Relaxed structures from a DFT study of these cases:
- (cyclopentadienyl)trimethoxohafnium adsorbed on a full inhibitor layer of (dimethylamino)trimethylsilane (bound by SiMe3(NMe2) → SiC5H14N* + ½ H2; 2.0 per nm²) on bare W(110)
- the reaction HfCp(OMe)3 → C8H13HfO3* + H* (by C-H scission; HfCp(OMe)3 = (cyclopentadienyl)trimethoxohafnium) at a full inhibitor layer of (dimethylamino)trimethylsilane (bound by SiMe3(NMe2) → SiC5H14N* + ½ H2; 2.0 per nm²) on bare W(110)
- the reaction HfCp(OMe)3 → Hf(C5H5)(OMe)2* + OMe* (HfCp(OMe)3 = (cyclopentadienyl)trimethoxohafnium) at a full inhibitor layer of (dimethylamino)trimethylsilane (bound by SiMe3(NMe2) → SiC5H14N* + ½ H2; 2.0 per nm²) on bare W(110)
- the reaction [C5H14NSi]* + HfCp(OMe)3 → OMe* + [C5H14NSi]Hf(C5H5)(OMe)2* (HfCp(OMe)3 = (cyclopentadienyl)trimethoxohafnium) at a full inhibitor layer of (dimethylamino)trimethylsilane (bound by SiMe3(NMe2) → SiC5H14N* + ½ H2; 2.0 per nm²) on bare W(110)
- (cyclopentadienyl)trimethoxohafnium adsorbed on a full inhibitor layer of (dimethylamino)trimethylsilane (bound by SiMe3(NMe2) → SiC5H14N* + ½ H2; 2.0 per nm²), less one molecule per cell, on bare W(110)
- the reaction HfCp(OMe)3 → C8H13HfO3* + H* (by C-H scission; HfCp(OMe)3 = (cyclopentadienyl)trimethoxohafnium) at a full inhibitor layer of (dimethylamino)trimethylsilane (bound by SiMe3(NMe2) → SiC5H14N* + ½ H2; 2.0 per nm²), less one molecule per cell, on bare W(110)

They can include metastable forms and reference structures, such as a clean host or a free molecule. Learned potentials proposed many of the starting structures, and made any amorphous part.

A slab (C23H56HfN3O3Si3W84), relaxed in r2SCAN+rVV10 with the first 42 atoms held:
173
Lattice="12.9382 0 0 -5.9863 11.47 0 0 0 30" pbc="T T F"
W 3.862 0.273 6
W 11.586 0.819 6
W 6.373 1.365 6
W 1.159 1.912 6
W 8.883 2.458 6
W 3.669 3.004 6
W -1.545 3.55 6
W 6.179 4.096 6
W 0.965 4.643 6
W 8.69 5.189 6
W 3.476 5.735 6
W -1.738 6.281 6
W 5.986 6.827 6
W 0.772 7.374 6
W 8.497 7.92 6
W 3.283 8.466 6
W -1.931 9.012 6
W 5.793 9.558 6
W 0.579 10.104 6
W -4.635 10.651 6
W 3.09 11.197 6
W 0 0 8.235
W 7.724 0.546 8.235
W 2.51 1.092 8.235
W 10.235 1.639 8.235
W 5.021 2.185 8.235
W -0.193 2.731 8.235
W 7.531 3.277 8.235
W 2.317 3.823 8.235
W 10.042 4.37 8.235
W 4.828 4.916 8.235
W -0.386 5.462 8.235
W 7.338 6.008 8.235
W 2.124 6.554 8.235
W -3.09 7.101 8.235
W 4.635 7.647 8.235
W -0.579 8.193 8.235
W 7.145 8.739 8.235
W 1.931 9.285 8.235
W -3.283 9.832 8.235
W 4.441 10.378 8.235
W -0.772 10.924 8.235
W -1.538 3.554 10.447
W 3.866 0.27 10.472
W 11.59 0.818 10.478
W 6.366 1.371 10.456
W 1.165 1.905 10.496
W 8.879 2.464 10.477
W 3.658 2.983 10.472
W 6.183 4.115 10.475
W 0.965 4.635 10.488
W 8.684 5.188 10.487
W 3.469 5.727 10.476
W -1.747 6.266 10.473
W 5.98 6.835 10.459
W 0.78 7.387 10.487
W 8.486 7.909 10.471
W 3.272 8.464 10.484
W -1.933 9.011 10.461
W 5.812 9.565 10.456
W 0.583 10.1 10.488
W -4.62 10.667 10.476
W 3.073 11.18 10.462
W 10.225 1.66 12.55
W 5.073 2.168 12.59
W 4.855 4.905 12.576
W -0.475 5.436 12.591
W -3.117 7.096 12.619
W 4.611 7.656 12.593
W -0.599 8.178 12.616
W 7.125 8.777 12.6
W -3.291 9.812 12.595
W 4.416 10.359 12.617
W -0.741 10.904 12.61
W 0 0.048 12.723
W 7.749 0.501 12.656
W -0.194 2.738 12.681
W 7.562 3.252 12.659
W 2.296 3.793 12.685
W 9.98 4.377 12.736
W 7.318 6.058 12.747
W 2.158 6.541 12.698
W 2.569 1.103 12.767
W 1.88 9.198 12.82
C 9.41 0.3 14.275
O 2.227 5.192 14.344
H 4.269 10.964 14.478
C -0.225 1.316 14.642
H 9.925 1.196 14.706
H -0.223 2.454 14.718
H 7.939 3.207 14.711
C 8.95 3.743 14.666
H 11.756 1.054 15.112
H 5.042 5.688 15.062
N 7.138 5.985 15.133
N 2.715 0.937 15.185
H 4.432 2.17 15.228
H 9.58 3.014 15.191
N 1.936 9.412 15.25
H -1.501 11.28 15.176
H 5.986 4.202 15.332
H -2.783 7.166 15.287
H 6.13 7.83 15.348
H 7.898 7.937 15.338
H -2.97 10.298 15.278
H 0.579 5.895 15.392
H -0.155 9.72 15.411
H 6.2 0.904 15.459
H 2.922 3.037 15.475
H 0.879 4.148 15.524
C 1.362 5.127 15.456
H 2.677 7.447 15.483
H 3.918 8.694 15.509
C 5.921 5.262 15.579
H 0.36 8.046 15.585
H 7.55 9.889 15.631
C -2.499 11.224 15.618
C 3.448 2.115 15.71
C 7.053 7.349 15.693
Si 2.371 11.126 15.673
Si 8.632 5.182 15.781
C 2.907 8.453 15.839
C 0.616 9.08 15.835
Si 1.042 0.825 15.888
C -2.947 6.431 16.084
C 6.928 0.705 16.241
H -2.003 5.886 16.197
H 1.96 5.298 16.389
H 7.363 1.666 16.537
C -5.324 10.569 16.478
H 5.763 5.384 16.659
H -2.396 11.197 16.715
H 3.59 2.04 16.793
H 7.053 7.329 16.792
H 2.861 8.465 16.936
H 0.632 9.195 16.93
H -3.146 6.971 17.016
H 4.425 10.566 17.018
H 6.631 10.602 16.958
H 6.439 0.275 17.12
H -4.609 10.179 17.206
C 3.484 11.089 17.192
H 1.306 2.914 17.299
C 0.999 1.88 17.448
H 9.708 0.655 17.458
H 7.483 3.75 17.515
C 8.228 4.548 17.514
H -0.026 1.881 17.834
H 5.314 8.553 17.797
H 9.144 4.146 17.959
H 5.459 2.461 18.099
H 2.999 10.634 18.06
H 1.64 1.458 18.229
H 0.175 4.692 18.182
H 7.868 5.339 18.179
H 0.662 7.316 18.15
O 4.433 6.92 18.664
C 5.129 8.122 18.785
O 4.109 3.808 18.852
Hf 3.199 5.485 18.916
C 0.937 6.64 18.947
C 4.905 2.675 19.018
C 0.692 5.244 18.953
H 4.289 1.801 19.26
H 6.095 7.957 19.274
H 4.559 8.849 19.375
H 5.626 2.828 19.827
C 1.606 6.975 20.14
C 1.205 4.714 20.157
H 1.195 3.672 20.444
H 1.956 7.959 20.418
C 1.824 5.776 20.881
H 2.262 5.706 21.866

A slab (C23H56HfN3O3Si3W84), relaxed in r2SCAN+rVV10 with the first 42 atoms held:
173
Lattice="12.9382 0 0 -5.9863 11.47 0 0 0 30" pbc="T T F"
W 3.862 0.273 6
W 11.586 0.819 6
W 6.373 1.365 6
W 1.159 1.912 6
W 8.883 2.458 6
W 3.669 3.004 6
W -1.545 3.55 6
W 6.179 4.096 6
W 0.965 4.643 6
W 8.69 5.189 6
W 3.476 5.735 6
W -1.738 6.281 6
W 5.986 6.827 6
W 0.772 7.374 6
W 8.497 7.92 6
W 3.283 8.466 6
W -1.931 9.012 6
W 5.793 9.558 6
W 0.579 10.104 6
W -4.635 10.651 6
W 3.09 11.197 6
W 0 0 8.235
W 7.724 0.546 8.235
W 2.51 1.092 8.235
W 10.235 1.639 8.235
W 5.021 2.185 8.235
W -0.193 2.731 8.235
W 7.531 3.277 8.235
W 2.317 3.823 8.235
W 10.042 4.37 8.235
W 4.828 4.916 8.235
W -0.386 5.462 8.235
W 7.338 6.008 8.235
W 2.124 6.554 8.235
W -3.09 7.101 8.235
W 4.635 7.647 8.235
W -0.579 8.193 8.235
W 7.145 8.739 8.235
W 1.931 9.285 8.235
W -3.283 9.832 8.235
W 4.441 10.378 8.235
W -0.772 10.924 8.235
W 3.864 0.268 10.472
W 11.59 0.817 10.477
W 6.367 1.373 10.455
W 1.163 1.898 10.492
W 8.878 2.467 10.477
W 3.66 2.982 10.464
W -1.541 3.562 10.456
W 6.183 4.116 10.473
W 0.955 4.626 10.491
W 8.682 5.187 10.486
W 3.469 5.728 10.475
W -1.752 6.262 10.468
W 5.98 6.831 10.469
W 0.779 7.375 10.495
W 8.484 7.905 10.474
W 3.282 8.472 10.475
W -1.93 9.008 10.461
W 5.813 9.562 10.457
W 0.582 10.103 10.485
W -4.618 10.659 10.475
W 3.073 11.184 10.46
W 10.213 1.649 12.554
W 5.062 2.18 12.587
W 4.816 4.911 12.599
W 2.155 6.593 12.643
W -3.093 7.078 12.613
W 4.601 7.662 12.608
W -0.601 8.192 12.609
W 7.131 8.767 12.607
W -3.294 9.809 12.592
W 4.415 10.356 12.617
W -0.747 10.919 12.612
W -0.001 0.024 12.725
W 7.745 0.505 12.656
W -0.225 2.665 12.678
W 7.555 3.259 12.658
W 2.302 3.778 12.652
W 10.013 4.379 12.733
W -0.431 5.397 12.661
W 7.317 6.047 12.747
W 2.559 1.098 12.766
W 1.87 9.215 12.818
O 1.321 5.25 14.046
C 9.405 0.293 14.285
H 4.256 10.95 14.483
H 9.924 1.181 14.722
C -0.221 1.304 14.653
H -0.19 2.442 14.727
H 7.966 3.219 14.709
C 8.984 3.741 14.657
H 11.759 1.061 15.131
H 5.087 5.656 15.125
N 7.175 5.977 15.142
N 2.719 0.94 15.204
H 4.417 2.199 15.244
H 9.605 3.007 15.186
H -2.746 7.173 15.21
N 1.912 9.412 15.227
H -1.484 11.309 15.17
H 6.052 4.176 15.318
H 6.14 7.806 15.348
H -2.939 10.304 15.267
H 2.639 7.445 15.443
H 7.904 7.936 15.362
H 0.275 8.088 15.424
H -0.164 9.789 15.438
H 6.234 0.955 15.474
H 2.893 3.033 15.511
C 1.229 5.216 15.467
H 3.885 8.68 15.51
C 5.986 5.227 15.601
H 7.631 9.872 15.624
C -2.479 11.231 15.616
C 3.441 2.119 15.736
C 7.063 7.337 15.704
Si 2.365 11.113 15.686
H 0.676 4.317 15.753
Si 8.687 5.191 15.767
H 0.69 6.096 15.829
C 2.867 8.442 15.822
C 0.579 9.076 15.786
Si 1.045 0.81 15.897
H 2.235 5.199 15.897
C -2.921 6.478 16.04
H -1.964 5.975 16.218
C 6.937 0.707 16.265
C -5.293 10.547 16.478
H 7.386 1.643 16.614
H 5.873 5.311 16.689
H -2.369 11.191 16.712
H 3.598 2.031 16.82
H 7.05 7.316 16.806
H -3.163 7.073 16.928
H 2.792 8.442 16.917
H 0.608 9.056 16.883
H 6.647 10.541 16.926
H 4.406 10.475 17.024
H 6.416 0.253 17.113
H -4.586 10.178 17.225
C 3.481 11.027 17.2
H 1.195 2.922 17.305
H 3.987 6.478 17.395
H 9.736 0.581 17.482
C 0.97 1.866 17.455
H 7.561 3.764 17.515
C 8.315 4.554 17.506
H 3.652 4.792 17.837
H -0.044 1.796 17.861
H 9.231 4.135 17.935
H -1.094 4.289 17.966
H 2.977 10.575 18.06
H 1.649 1.486 18.224
H 7.981 5.343 18.187
C 3.648 5.826 18.206
H -0.964 9.952 18.488
O 2.375 6.196 18.631
C -0.943 4.714 18.948
H 4.366 5.898 19.03
H -2.549 6.254 19.073
Hf 0.621 6.589 19.277
O 0.218 8.463 19.257
C -0.402 9.703 19.396
C -1.737 5.728 19.552
H 0.344 10.488 19.563
H 0.773 3.541 19.753
C 0.016 4.295 19.907
H -1.098 9.702 20.242
C -1.247 5.963 20.846
C -0.131 5.107 21.067
H -1.614 6.708 21.537
H 0.428 5.017 21.985

A slab (C23H56HfN3O3Si3W84, net moment 1 μB), relaxed in r2SCAN+rVV10 with the first 42 atoms held:
173
Lattice="12.9382 0 0 -5.9863 11.47 0 0 0 30" pbc="T T F"
W 3.862 0.273 6
W 11.586 0.819 6
W 6.373 1.365 6
W 1.159 1.912 6
W 8.883 2.458 6
W 3.669 3.004 6
W -1.545 3.55 6
W 6.179 4.096 6
W 0.965 4.643 6
W 8.69 5.189 6
W 3.476 5.735 6
W -1.738 6.281 6
W 5.986 6.827 6
W 0.772 7.374 6
W 8.497 7.92 6
W 3.283 8.466 6
W -1.931 9.012 6
W 5.793 9.558 6
W 0.579 10.104 6
W -4.635 10.651 6
W 3.09 11.197 6
W 0 0 8.235
W 7.724 0.546 8.235
W 2.51 1.092 8.235
W 10.235 1.639 8.235
W 5.021 2.185 8.235
W -0.193 2.731 8.235
W 7.531 3.277 8.235
W 2.317 3.823 8.235
W 10.042 4.37 8.235
W 4.828 4.916 8.235
W -0.386 5.462 8.235
W 7.338 6.008 8.235
W 2.124 6.554 8.235
W -3.09 7.101 8.235
W 4.635 7.647 8.235
W -0.579 8.193 8.235
W 7.145 8.739 8.235
W 1.931 9.285 8.235
W -3.283 9.832 8.235
W 4.441 10.378 8.235
W -0.772 10.924 8.235
W 3.864 0.269 10.472
W 11.59 0.817 10.477
W 6.367 1.373 10.455
W 1.163 1.897 10.492
W 8.878 2.467 10.477
W 3.661 2.982 10.464
W -1.541 3.561 10.456
W 6.183 4.117 10.473
W 0.955 4.627 10.491
W 8.681 5.187 10.485
W 3.469 5.728 10.475
W -1.752 6.262 10.468
W 5.981 6.831 10.469
W 0.779 7.375 10.495
W 8.484 7.905 10.473
W 3.282 8.472 10.476
W -1.93 9.008 10.461
W 5.813 9.561 10.457
W 0.582 10.103 10.485
W -4.618 10.659 10.474
W 3.073 11.183 10.461
W 10.214 1.649 12.553
W 5.063 2.181 12.587
W 4.815 4.911 12.598
W 2.155 6.594 12.644
W -3.093 7.078 12.612
W 4.6 7.662 12.609
W -0.601 8.193 12.61
W 7.131 8.766 12.607
W -3.293 9.809 12.591
W 4.415 10.356 12.618
W -0.746 10.918 12.612
W -0.001 0.024 12.725
W 7.745 0.505 12.657
W -0.226 2.665 12.679
W 7.556 3.259 12.658
W 2.302 3.777 12.651
W 10.013 4.378 12.734
W -0.432 5.398 12.66
W 7.317 6.047 12.746
W 2.559 1.098 12.765
W 1.87 9.215 12.82
O 1.323 5.248 14.046
C 9.405 0.294 14.285
H 4.257 10.952 14.483
H 9.925 1.183 14.721
C -0.22 1.303 14.654
H -0.193 2.442 14.727
H 7.966 3.22 14.708
C 8.984 3.743 14.657
H 11.76 1.059 15.132
H 5.086 5.653 15.127
N 7.174 5.977 15.143
N 2.72 0.94 15.206
H 4.417 2.2 15.246
H 9.605 3.008 15.186
H -2.748 7.176 15.216
N 1.913 9.415 15.233
H -1.482 11.312 15.173
H 6.053 4.174 15.32
H 6.138 7.806 15.345
H -2.936 10.304 15.27
H 7.902 7.937 15.362
H 0.278 8.09 15.438
H -0.163 9.79 15.444
H 6.236 0.959 15.477
H 2.893 3.034 15.511
C 1.229 5.215 15.465
H 2.64 7.448 15.45
H 3.886 8.684 15.517
C 5.986 5.226 15.603
H 7.637 9.871 15.627
C -2.477 11.233 15.619
C 3.441 2.12 15.737
C 7.06 7.337 15.704
Si 2.366 11.116 15.687
H 0.677 4.317 15.752
Si 8.687 5.192 15.767
H 0.689 6.095 15.822
C 2.868 8.446 15.829
C 0.581 9.08 15.795
Si 1.046 0.81 15.897
H 2.234 5.2 15.897
C -2.921 6.478 16.043
H -1.965 5.972 16.214
C 6.939 0.711 16.267
C -5.291 10.548 16.48
H 7.389 1.646 16.616
H 5.873 5.31 16.691
H -2.367 11.192 16.715
H 3.598 2.033 16.822
H 7.045 7.319 16.805
H -3.16 7.069 16.935
H 2.793 8.447 16.924
H 0.612 9.068 16.893
H 6.648 10.54 16.925
H 4.409 10.481 17.025
H 6.418 0.256 17.115
H -4.585 10.181 17.229
C 3.485 11.034 17.201
H 1.194 2.922 17.306
H 3.974 6.478 17.383
H 9.741 0.588 17.48
C 0.969 1.865 17.456
H 7.56 3.766 17.516
C 8.315 4.555 17.507
H 3.64 4.794 17.835
H -0.045 1.794 17.862
H 9.23 4.134 17.936
H -1.082 4.286 17.979
H 2.982 10.584 18.062
H 1.65 1.486 18.225
H 7.982 5.345 18.188
C 3.638 5.83 18.199
H -0.964 9.964 18.493
O 2.367 6.203 18.627
C -0.944 4.703 18.966
H 4.36 5.906 19.019
H -2.549 6.243 19.081
Hf 0.618 6.602 19.291
O 0.21 8.475 19.275
C -0.412 9.716 19.406
C -1.736 5.719 19.562
H 0.331 10.502 19.582
H 0.771 3.535 19.774
C 0.015 4.29 19.925
H -1.117 9.714 20.244
C -1.25 5.955 20.86
C -0.143 5.092 21.085
H -1.622 6.695 21.552
H 0.422 5.01 22

A slab (C23H56HfN3O3Si3W84), relaxed in r2SCAN+rVV10 with the first 42 atoms held:
173
Lattice="12.9382 0 0 -5.9863 11.47 0 0 0 30" pbc="T T F"
W 3.862 0.273 6
W 11.586 0.819 6
W 6.373 1.365 6
W 1.159 1.912 6
W 8.883 2.458 6
W 3.669 3.004 6
W -1.545 3.55 6
W 6.179 4.096 6
W 0.965 4.643 6
W 8.69 5.189 6
W 3.476 5.735 6
W -1.738 6.281 6
W 5.986 6.827 6
W 0.772 7.374 6
W 8.497 7.92 6
W 3.283 8.466 6
W -1.931 9.012 6
W 5.793 9.558 6
W 0.579 10.104 6
W -4.635 10.651 6
W 3.09 11.197 6
W 0 0 8.235
W 7.724 0.546 8.235
W 2.51 1.092 8.235
W 10.235 1.639 8.235
W 5.021 2.185 8.235
W -0.193 2.731 8.235
W 7.531 3.277 8.235
W 2.317 3.823 8.235
W 10.042 4.37 8.235
W 4.828 4.916 8.235
W -0.386 5.462 8.235
W 7.338 6.008 8.235
W 2.124 6.554 8.235
W -3.09 7.101 8.235
W 4.635 7.647 8.235
W -0.579 8.193 8.235
W 7.145 8.739 8.235
W 1.931 9.285 8.235
W -3.283 9.832 8.235
W 4.441 10.378 8.235
W -0.772 10.924 8.235
W 3.871 0.27 10.47
W 11.591 0.823 10.473
W 6.375 1.378 10.471
W 1.167 1.919 10.474
W 8.883 2.46 10.49
W 3.671 2.985 10.469
W -1.541 3.547 10.455
W 6.183 4.115 10.477
W 0.972 4.661 10.495
W 8.682 5.184 10.488
W 3.466 5.723 10.479
W -1.748 6.265 10.479
W 5.976 6.828 10.47
W 0.77 7.369 10.459
W 8.486 7.909 10.471
W 3.266 8.442 10.484
W -1.937 9.016 10.46
W 5.794 9.553 10.456
W 0.587 10.114 10.476
W -4.628 10.669 10.472
W 3.086 11.2 10.47
W 0.029 0.027 12.612
W 10.296 1.666 12.608
W 5.085 2.17 12.613
W 2.315 3.835 12.619
W 4.805 4.91 12.608
W -0.434 5.492 12.599
W -3.108 7.102 12.614
W 4.599 7.651 12.592
W -0.595 8.193 12.607
W 7.129 8.773 12.609
W 1.882 9.234 12.616
W -3.274 9.812 12.61
W 4.401 10.354 12.648
W -0.72 10.905 12.609
W 7.791 0.517 12.724
W 2.551 1.055 12.729
W -0.169 2.716 12.694
W 7.556 3.267 12.665
W 9.991 4.391 12.731
W 7.312 6.073 12.727
W 2.119 6.558 12.949
C 9.417 0.397 14.427
H 10.177 1.252 14.59
C 0.857 3.396 14.576
H 1.93 3.793 14.624
C 8.895 3.833 14.648
H 4.146 10.968 14.581
H 7.824 3.429 14.695
O 2.032 6.498 14.89
H 1.331 9.915 14.96
H 6.807 11.2 15.034
N 2.659 1.131 15.124
H 4.713 1.562 15.087
H 0.325 4.202 15.106
H 9.451 3.048 15.168
H 5.185 6.159 15.184
N 7.274 6.222 15.159
H 6.425 8.152 15.216
H 3.689 2.979 15.344
H -2.544 7.155 15.257
H 8.199 8.128 15.279
H -3.921 10.57 15.308
H 5.948 4.578 15.397
H -2.181 10.856 15.413
H 3.988 9.089 15.53
Si 1.1 1.886 15.64
C 3.808 1.927 15.593
H 3.385 5.09 15.561
C 7.298 7.623 15.629
C 6.018 5.636 15.665
C -3.161 11.249 15.702
C -0.153 0.511 15.812
H 11.789 0.944 15.812
Si 8.709 5.301 15.755
H 1.708 8.383 15.795
H 6.837 2.018 15.876
C 2.66 5.823 15.935
C 1.473 9.436 15.95
H 6.192 0.406 16.05
Si 8.668 0.415 16.148
C -2.781 6.44 16.052
H -1.887 5.817 16.17
C 6.961 1.083 16.423
H 0.495 9.536 16.442
H 1.917 5.298 16.545
H 3.19 6.53 16.589
C 3.839 9.377 16.58
H 3.95 1.815 16.679
H 7.247 7.672 16.73
N 2.56 10.132 16.733
H 0.01 0 16.772
H 5.932 5.748 16.757
H 0.16 6.938 16.779
H -3.227 11.281 16.802
H 4.68 9.991 16.906
H 10.087 2.242 17.003
H -2.944 6.993 16.984
H 3.815 8.459 17.179
C 9.784 1.269 17.397
C 1.317 2.464 17.435
H 6.794 1.268 17.489
H 2.045 3.27 17.541
H 7.548 3.91 17.528
C 8.301 4.701 17.508
H 10.7 0.726 17.625
H 0.353 2.844 17.793
C 0.14 6.922 17.873
H 9.213 4.302 17.963
H 1.608 1.648 18.104
H 7.956 5.516 18.152
H 0.24 5.886 18.212
H -0.825 7.312 18.208
H 9.245 1.458 18.329
O 1.199 7.699 18.391
H 4.747 0.598 18.491
Hf 1.669 9.534 18.678
O 0.025 10.48 18.736
H 4.59 10.747 19.232
C -1.005 11.29 19.223
H -1.905 10.693 19.395
H 4.261 8.137 19.785
C 3.791 10.32 19.816
C 3.625 8.945 20.117
H 5.276 0.3 20.164
H 8.565 0.631 20.384
C 2.74 11.035 20.435
C 2.468 8.812 20.919
C 1.918 10.103 21.109
H 2.054 7.884 21.282
H 1.018 10.333 21.66

A slab (C23H56HfN3O3Si3W84), relaxed in r2SCAN+rVV10 with the first 42 atoms held:
173
Lattice="12.9382 0 0 -5.9863 11.47 0 0 0 30" pbc="T T F"
W 3.862 0.273 6
W 11.586 0.819 6
W 6.373 1.365 6
W 1.159 1.912 6
W 8.883 2.458 6
W 3.669 3.004 6
W -1.545 3.55 6
W 6.179 4.096 6
W 0.965 4.643 6
W 8.69 5.189 6
W 3.476 5.735 6
W -1.738 6.281 6
W 5.986 6.827 6
W 0.772 7.374 6
W 8.497 7.92 6
W 3.283 8.466 6
W -1.931 9.012 6
W 5.793 9.558 6
W 0.579 10.104 6
W -4.635 10.651 6
W 3.09 11.197 6
W 0 0 8.235
W 7.724 0.546 8.235
W 2.51 1.092 8.235
W 10.235 1.639 8.235
W 5.021 2.185 8.235
W -0.193 2.731 8.235
W 7.531 3.277 8.235
W 2.317 3.823 8.235
W 10.042 4.37 8.235
W 4.828 4.916 8.235
W -0.386 5.462 8.235
W 7.338 6.008 8.235
W 2.124 6.554 8.235
W -3.09 7.101 8.235
W 4.635 7.647 8.235
W -0.579 8.193 8.235
W 7.145 8.739 8.235
W 1.931 9.285 8.235
W -3.283 9.832 8.235
W 4.441 10.378 8.235
W -0.772 10.924 8.235
W 3.869 0.271 10.47
W 11.588 0.821 10.472
W 6.374 1.377 10.473
W 1.167 1.92 10.472
W 8.881 2.459 10.492
W 3.674 2.983 10.466
W -1.54 3.547 10.457
W 6.185 4.114 10.478
W 0.97 4.662 10.49
W 8.684 5.184 10.487
W 3.467 5.723 10.475
W -1.748 6.267 10.479
W 5.977 6.827 10.468
W 0.769 7.371 10.461
W 8.487 7.909 10.473
W 3.267 8.443 10.481
W -1.935 9.017 10.465
W 5.795 9.551 10.454
W 0.587 10.115 10.478
W -4.627 10.669 10.472
W 3.084 11.2 10.47
W 0.025 0.029 12.606
W 10.296 1.66 12.611
W 5.081 2.168 12.611
W 2.318 3.837 12.607
W 4.805 4.909 12.611
W -0.433 5.489 12.603
W -3.111 7.104 12.619
W 4.598 7.649 12.589
W -0.597 8.195 12.613
W 7.131 8.774 12.61
W 1.883 9.242 12.615
W -3.276 9.82 12.614
W -0.722 10.906 12.618
W 7.792 0.516 12.733
W 2.537 1.063 12.735
W -0.174 2.716 12.687
W 7.561 3.262 12.67
W 9.992 4.395 12.726
W 7.309 6.068 12.724
W 4.406 10.351 12.653
W 2.12 6.561 12.922
C 9.412 0.378 14.432
C 0.843 3.483 14.541
H 10.186 1.218 14.595
H 1.927 3.859 14.591
H 4.132 10.929 14.568
H 7.894 3.332 14.724
C 8.918 3.84 14.652
O 1.967 6.485 14.846
N 2.597 1.175 15.124
H 4.674 1.484 15.108
H 9.562 3.097 15.128
H 0.331 4.311 15.059
H 5.138 5.905 15.084
N 7.217 6.156 15.141
H 2.746 8.869 15.125
H 6.664 11.375 15.147
H -2.678 7.26 15.225
H 6.239 8.017 15.221
H 8.008 8.117 15.299
H -4.101 10.652 15.297
H 3.731 2.959 15.358
H 6.033 4.405 15.381
H -2.349 10.843 15.424
C 3.789 1.901 15.609
Si 1.076 2.004 15.648
C 5.997 5.471 15.614
C 7.14 7.545 15.635
H 1.2 9.622 15.6
H 3.173 5.029 15.681
Si 8.694 5.311 15.744
C -3.31 11.286 15.702
H 6.231 0.119 15.804
C -0.224 0.692 15.912
H 11.742 1.18 15.94
C 2.626 5.946 15.94
H 4.739 9.606 15.946
C -2.85 6.523 16.019
C 2.119 9.174 15.977
H 6.694 1.778 16.105
H -1.909 5.971 16.121
Si 8.679 0.373 16.162
H 3.361 6.659 16.343
C 6.88 0.747 16.418
H 1.861 8.25 16.51
H 3.913 1.777 16.695
H 5.852 5.612 16.696
H 1.902 5.719 16.734
H 7.08 7.571 16.736
H -1.397 9.166 16.821
H -3.389 11.326 16.8
H -0.046 0.205 16.88
H 9.9 2.401 16.883
C 4.292 9.669 16.945
N 2.875 10.133 16.851
H -3.036 7.064 16.955
C 9.636 1.459 17.364
C 1.363 2.65 17.409
H 4.331 8.667 17.386
H 6.597 0.649 17.473
H 2.116 3.44 17.452
C 8.3 4.751 17.516
H 7.591 3.92 17.558
H 4.875 10.354 17.557
H 10.569 1.016 17.71
H 0.421 3.074 17.775
C -1.282 9.459 17.87
H 9.223 4.426 18.005
H -1.676 10.471 18.001
H 1.655 1.858 18.106
H 7.896 5.574 18.115
H 9.024 1.713 18.231
O 0.07 9.423 18.224
H -1.854 8.765 18.492
H 3.713 5.966 18.749
Hf 1.888 9.389 18.71
O 2.425 7.556 18.792
H 2.097 5.621 19.391
C 2.894 6.369 19.355
H 10.122 0.026 19.604
H 7.58 0.894 19.747
C 3.315 10.974 20.067
C 1.974 11.436 20.146
H 3.266 6.538 20.374
C 3.387 9.726 20.72
H 4.266 9.105 20.809
C 1.224 10.47 20.852
H 0.164 10.516 21.055
C 2.091 9.407 21.196
H 1.811 8.501 21.714
